Relaxed structures: R-3m Ba2PCl(0001) on Fddd RuAl2(001)

2 cells of Ba2PCl(0001) on 2 of RuAl2(001), with [2-1-10] along [100]; the film is strained by +1.2% and −1.0% in the plane and +0.0% along its normal. The learned potential PET-MAD placed the film on the substrate, for up to three pairs of terminations. DFT then relaxed up to 6 Å on each side of the interface, with the rest of the substrate held and the rest of the film rigid, and the same atoms of each slab alone.

The interface (44 Al, 12 Ba, 6 Cl, 6 P and 22 Ru atoms), relaxed in r2SCAN+rVV10:
90
Lattice="-2.3885 4.0471 0 -6.8574 -4.0471 0 0 0 60.48" pbc="T T F"
Al -8.115 -0.66 7.285
Al -3.492 -0.66 7.285
Al -5.76 0.654 7.288
Al -1.137 0.654 7.288
Ru -5.74 -2.027 7.487
Ru -3.506 2.02 7.487
Al -6.893 -1.328 9.553
Al -2.271 -1.328 9.553
Ru -4.625 -0.004 9.632
Al -6.986 1.321 9.555
Al -2.363 1.322 9.555
Ru -2.391 4.043 9.632
Al -6.915 -2.713 11.76
Al -4.567 -1.338 11.76
Ru -6.936 -0.002 11.789
Ru -2.313 -0.002 11.789
Al -4.68 1.334 11.76
Al -2.333 2.709 11.76
Al -5.686 -3.356 13.95
Ru -3.429 -2.024 13.95
Al -5.795 -0.691 13.95
Al -1.172 -0.692 13.95
Al -3.451 0.692 13.95
Ru -1.194 2.024 13.95
Ru -5.74 -2.023 16.143
Al -8.106 -0.691 16.143
Al -3.483 -0.691 16.143
Al -5.763 0.692 16.143
Al -1.14 0.692 16.143
Ru -3.506 2.024 16.143
Al -4.6 -2.715 18.337
Al -6.88 -1.332 18.337
Al -2.257 -1.332 18.337
Ru -4.623 0 18.337
Ru 0 0 18.337
Al -2.366 1.332 18.337
Al -6.912 -2.715 20.53
Al -4.569 -1.332 20.53
Ru -6.934 0 20.53
Ru -2.312 0 20.53
Al -4.677 1.332 20.53
Al -2.334 2.715 20.53
Al -5.686 -3.356 22.723
Ru -3.429 -2.024 22.723
Al -5.795 -0.691 22.723
Al -1.172 -0.692 22.723
Al -3.451 0.692 22.723
Ru -1.194 2.024 22.723
Ru -5.743 -2.025 24.919
Al -8.11 -0.689 24.919
Al -3.49 -0.691 24.899
Al -5.767 0.692 24.915
Al -1.149 0.693 24.92
Ru -3.505 2.024 24.909
Al -4.604 -2.704 27.122
Al -6.883 -1.329 27.127
Al -2.253 -1.312 27.082
Ru -4.61 -0.002 27.091
Ru -0.017 0.005 27.11
Al -2.369 1.358 27.132
Ru -6.91 0.021 29.258
Ru -2.281 -0.013 29.292
Al -4.688 1.319 29.267
Al -6.865 -2.732 29.356
Al -4.644 -1.316 29.369
Al -2.32 2.77 29.383
Cl -2.949 -0.141 31.662
Ba -7.458 -2.81 32.98
Ba -5.356 1.17 33.054
P -2.952 2.579 34.687
P -5.244 -1.49 34.825
Ba -2.905 -0.117 36.38
Ba -7.563 -0.13 36.458
Cl -7.487 -2.814 38.464
Cl -5.253 1.233 38.464
Ba -5.206 -1.468 40.502
Ba -2.971 2.579 40.502
P -7.539 -0.116 42.186
P -2.916 -0.116 42.186
Ba -7.483 -2.811 43.871
Ba -5.248 1.236 43.871
Cl -5.202 -1.465 45.909
Cl -2.967 2.582 45.909
Ba -7.49 -0.09 47.978
Ba -2.953 -0.142 48.008
P -7.476 -2.809 49.611
P -5.227 1.246 49.717
Ba -2.836 2.656 51.282
Ba -5.28 -1.515 51.436
Cl -7.557 -0.13 53.15

The strained slab of R-3m Ba2PCl(0001) alone (12 Ba, 6 Cl and 6 P atoms), relaxed in r2SCAN+rVV10:
24
Lattice="-2.3885 4.0471 0 -6.8574 -4.0471 0 0 0 35.84" pbc="T T F"
Cl -2.921 -0.09 6.999
Ba -5.197 1.295 8.682
Ba -0.773 1.177 8.838
P -5.25 -1.465 10.404
P -3 2.591 10.513
Ba -7.53 -0.083 12.122
Ba -2.978 -0.124 12.163
Cl -7.509 -2.8 14.198
Cl -5.274 1.247 14.198
Ba -5.228 -1.454 16.236
Ba -2.993 2.593 16.236
P -7.56 -0.102 17.921
P -2.937 -0.102 17.921
Ba -7.504 -2.797 19.605
Ba -5.27 1.25 19.605
Cl -5.223 -1.451 21.643
Cl -2.989 2.596 21.643
Ba -7.512 -0.076 23.713
Ba -2.975 -0.128 23.743
P -7.498 -2.796 25.345
P -5.248 1.26 25.451
Ba -2.858 2.67 27.017
Ba -5.302 -1.501 27.17
Cl -7.578 -0.116 28.885
